Relaxed structures: R-3c LaAlO3(0001) on P42/mnm MgF2(101)

2 cells of LaAlO3(0001) on 2 of MgF2(101), with [2-1-10] along [10-1]; the film is strained by +2.7% and −1.0% in the plane and −0.2% along its normal. The learned potential PET-MAD placed the film on the substrate, for up to three pairs of terminations. DFT then relaxed up to 6 Å on each side of the interface, with the rest of the substrate held and the rest of the film rigid, and the same atoms of each slab alone.

The strained slab of R-3c LaAlO3(0001) alone (18 Al, 18 La and 54 O atoms), relaxed in r2SCAN+rVV10:
90
Lattice="0 5.495 0 -9.1727 0 0 0 0 33.6" pbc="T T F"
O -2.72 2.276 6.777
La -4.918 1.875 6.971
O -5.013 5.029 7.177
O -6.962 2.991 7.302
Al -6.424 4.508 8.169
Al -1.984 2.084 8.296
O -1.022 0.791 9.04
O -5.951 0.824 9.185
O -3.482 1.791 9.233
La -8 2.064 9.178
O -1.329 3.485 9.161
O -7.954 4.671 9.169
La -3.475 4.799 9.224
O -5.498 3.554 9.388
Al -0.371 4.816 10.129
Al -4.979 2.022 10.321
O -8.684 0.618 11.33
O -8.904 3.365 11.336
O -1.902 4.992 11.3
O -4.359 0.532 11.357
La -1.861 2.031 11.414
O -6.479 2.212 11.405
O -3.992 3.269 11.408
La -6.534 4.802 11.369
Al -8.002 2.054 12.441
Al -3.42 4.778 12.44
O -7.102 0.744 13.523
O -2.768 0.747 13.545
O -0.346 1.88 13.538
La -4.937 2.066 13.536
O -7.355 3.495 13.545
O -2.516 3.491 13.523
O -4.933 4.628 13.538
La -0.351 4.813 13.536
Al -1.878 2.05 14.622
Al -6.465 4.797 14.622
O -5.573 0.604 15.7
O -1.24 0.607 15.718
La -7.995 2.036 15.709
O -3.409 2.219 15.708
O -5.826 3.354 15.718
O -0.987 3.351 15.7
La -3.409 4.783 15.709
O -7.995 4.967 15.708
Al -4.936 2.05 16.796
Al -0.35 4.798 16.796
O -8.884 0.747 17.892
O -4.044 0.744 17.87
O -6.462 1.88 17.884
La -1.88 2.066 17.882
O -8.631 3.491 17.87
O -4.297 3.495 17.892
O -1.875 4.628 17.884
La -6.466 4.813 17.882
Al -7.993 2.05 18.969
Al -3.407 4.797 18.969
O -2.516 0.604 20.046
O -7.102 3.351 20.046
O -7.355 0.607 20.064
La -4.938 2.036 20.056
O -0.351 2.219 20.055
O -2.769 3.354 20.064
La -0.352 4.783 20.056
O -4.937 4.967 20.055
Al -1.867 2.069 21.141
Al -6.459 4.795 21.144
O -5.78 0.742 22.247
O -0.941 0.812 22.223
La -7.926 2.049 22.22
O -1.292 3.567 22.18
O -7.982 4.636 22.173
La -3.432 4.823 22.166
O -3.383 1.865 22.284
O -5.559 3.488 22.258
Al -0.311 4.82 23.253
Al -4.915 2.034 23.463
O -8.956 3.297 24.202
La -1.803 2.044 24.33
O -8.531 0.519 24.383
O -6.506 2.17 24.424
O -3.955 3.351 24.447
La -6.468 4.794 24.392
O -1.804 5.036 24.351
O -4.271 0.557 24.519
Al -3.315 4.773 25.289
Al -8.014 2.374 25.435
O -7.48 3.895 26.282
O -0.226 1.816 26.427
La -0.379 5.004 26.555
O -2.594 4.695 26.826
